Relaxed crystal structures

Ce2PdN2H2 (I4/mmm), relaxed in r2SCAN:
{"group": "I4/mmm", "cell": {"a": 3.918, "c": 12.444}, "sites": [["Ce", "4e", 0, 0, 0.3407], ["Pd", "2a", 0, 0, 0], ["N", "4d", 0, 0.5, 0.25], ["H", "4c", 0, 0.5, 0]]}

Ce3Ni2B2N3 (I4/mmm), no spin, relaxed in r2SCAN:
{"group": "I4/mmm", "cell": {"a": 3.563, "c": 20.192}, "sites": [["Ce", "2a", 0, 0, 0], ["Ce", "4e", 0, 0, 0.3726], ["Ni", "4d", 0, 0.5, 0.25], ["B", "4e", 0, 0, 0.1918], ["N", "4e", 0, 0, 0.119], ["N", "2b", 0, 0, 0.5]]}

CeFe2B2C (I4/mmm), relaxed in r2SCAN:
{"group": "I4/mmm", "cell": {"a": 3.553, "c": 11.045}, "sites": [["Ce", "2a", 0, 0, 0], ["Fe", "4d", 0, 0.5, 0.25], ["B", "4e", 0, 0, 0.3656], ["C", "2b", 0, 0, 0.5]]}

CeFe2B2C (I4/mmm), no spin, relaxed in r2SCAN:
{"group": "I4/mmm", "cell": {"a": 3.518, "c": 10.703}, "sites": [["Ce", "2a", 0, 0, 0], ["Fe", "4d", 0, 0.5, 0.25], ["B", "4e", 0, 0, 0.3568], ["C", "2b", 0, 0, 0.5]]}

Ce3V2N6 (I4/mmm), relaxed in r2SCAN:
{"group": "I4/mmm", "cell": {"a": 3.83, "c": 19.321}, "sites": [["Ce", "2a", 0, 0, 0], ["Ce", "4e", 0, 0, 0.1796], ["V", "4e", 0, 0, 0.3992], ["N", "8g", 0, 0.5, 0.0833], ["N", "4e", 0, 0, 0.3039]]}

Ce3V2N7 (I4/mmm), relaxed in r2SCAN:
{"group": "I4/mmm", "cell": {"a": 3.799, "c": 19.823}, "sites": [["Ce", "2a", 0, 0, 0], ["Ce", "4e", 0, 0, 0.1839], ["V", "4e", 0, 0, 0.405], ["N", "8g", 0, 0.5, 0.0987], ["N", "4e", 0, 0, 0.2945], ["N", "2b", 0, 0, 0.5]]}

CeB4C2 (I4/mmm), relaxed in r2SCAN:
{"group": "I4/mmm", "cell": {"a": 4.855, "c": 5.042}, "sites": [["Ce", "2a", 0, 0, 0], ["B", "8j", 0.2272, 0.5, 0], ["C", "4d", 0, 0.5, 0.25]]}

ThB4C2 (I4/mmm), relaxed in r2SCAN:
{"group": "I4/mmm", "cell": {"a": 4.922, "c": 5.037}, "sites": [["Th", "2a", 0, 0, 0], ["B", "8j", 0.2333, 0.5, 0], ["C", "4d", 0, 0.5, 0.25]]}
